Relaxed surfaces of HgCu6SrIn6O14 (R-3)

Miller indices refer to the conventional cell with roughly a = 8.9 Å, c = 17.6 Å. A slab's termination, or an adsorbate's site, needn't be the most stable one. Unless it was free, the lattice is the bulk crystal's, which may come from another functional.

A (12-32) slab (24 Cu, 4 Hg, 24 In, 56 O and 4 Sr atoms), relaxed in r2SCAN:
112
Lattice="11.8312 0 0 -3.5473 12.2753 0 0 0 25.2039" pbc="T T F"
O 6.608 8.046 7.826
O 0.655 12.034 7.82
O 10.018 3.073 7.964
O 0.924 4.733 8.035
O 3.795 6.458 7.982
O -1.83 10.195 7.956
O 7.131 1.228 8.085
Sr 7.615 10.167 8.191
Cu 4.825 4.995 8.294
Cu 7.528 6.633 8.426
In 5.082 1.518 8.539
In -1.106 4.982 8.499
Cu -0.989 8.704 8.486
Hg 1.581 10.359 8.5
Cu 11.031 1.703 8.643
In 8.008 3.084 8.565
Cu 1.84 3.268 8.627
O 5.838 3.511 8.593
In 1.836 6.512 8.64
In 4.738 8.244 8.601
Cu 4.308 11.926 8.567
In -1.352 12.07 8.634
O -0.308 7.046 8.933
O 5.173 10.385 8.948
O 8.602 5.253 8.959
O 2.546 8.63 9.008
O 0.121 0.197 9.111
O 2.881 1.824 9.08
O 5.084 1.132 10.642
O -0.985 4.886 10.644
O 8.214 3.073 10.693
O 4.848 8.244 10.745
O 7.627 10.003 10.706
O 1.893 6.466 10.777
O -1.221 11.724 10.772
Sr 5.799 3.45 11.104
In 5.519 10.362 11.078
In 8.743 5.098 11.207
In -0.256 6.897 11.164
In 2.747 8.457 11.238
Cu -0.248 10.247 11.218
In -3.375 11.902 11.236
Cu 2.453 11.939 11.169
In 3.073 1.409 11.304
Cu 9.11 1.595 11.259
Hg -0.029 3.229 11.344
Cu 8.51 8.53 11.319
Cu 2.623 4.913 11.386
Cu 5.855 6.898 11.449
O 0.659 8.749 11.665
O 3.425 10.503 11.72
O 9.899 0.026 11.769
O 9.493 7.057 11.808
O 0.967 1.567 11.926
O 3.505 3.424 11.89
O 6.806 5.46 11.992
O -0.101 6.171 13.212
O 3.2 8.208 13.314
O 5.738 10.065 13.278
O 9.043 4.574 13.396
O -3.194 11.605 13.435
O 3.28 1.128 13.484
O 6.047 2.882 13.539
Cu 0.85 4.734 13.755
Cu 4.082 6.718 13.818
Cu 10.026 3.101 13.884
Hg 6.734 8.402 13.86
Cu -2.405 10.037 13.945
In 3.632 10.222 13.9
Cu 6.954 1.385 13.986
In 3.958 3.174 13.965
In 6.961 4.734 14.04
In 9.793 6.533 13.997
Cu 0.705 11.968 14.035
In 6.533 12.004 13.968
In 1.186 1.269 14.126
Sr 0.906 8.181 14.1
O 4.812 5.166 14.427
O 4.379 12.182 14.432
O 10.909 1.629 14.497
O 1.857 3.387 14.458
O -1.509 8.558 14.511
O 7.69 6.746 14.559
O 1.621 10.499 14.562
O 3.824 9.807 16.124
O 6.584 11.434 16.093
O 4.16 3.002 16.196
O 9.934 6.378 16.244
O 1.532 1.247 16.256
O 7.013 4.586 16.271
In 1.967 3.387 16.602
In 4.869 5.12 16.564
O 0.867 8.121 16.61
Cu 4.865 8.363 16.577
In -1.303 8.548 16.638
Cu 7.506 9.928 16.561
In 4.51 11.836 16.569
Cu -1.15 11.98 16.636
Hg 5.124 1.273 16.704
Cu 7.694 2.927 16.718
In 7.811 6.649 16.705
In 1.623 10.114 16.665
Cu -0.823 4.998 16.777
Cu 1.88 6.636 16.91
Sr 10.921 1.464 17.013
O -0.426 10.404 17.119
O 8.535 1.437 17.248
O 2.91 5.173 17.221
O 5.781 6.898 17.169
O 8.518 8.558 17.24
O 0.097 3.585 17.378
O 2.503 11.873 17.384
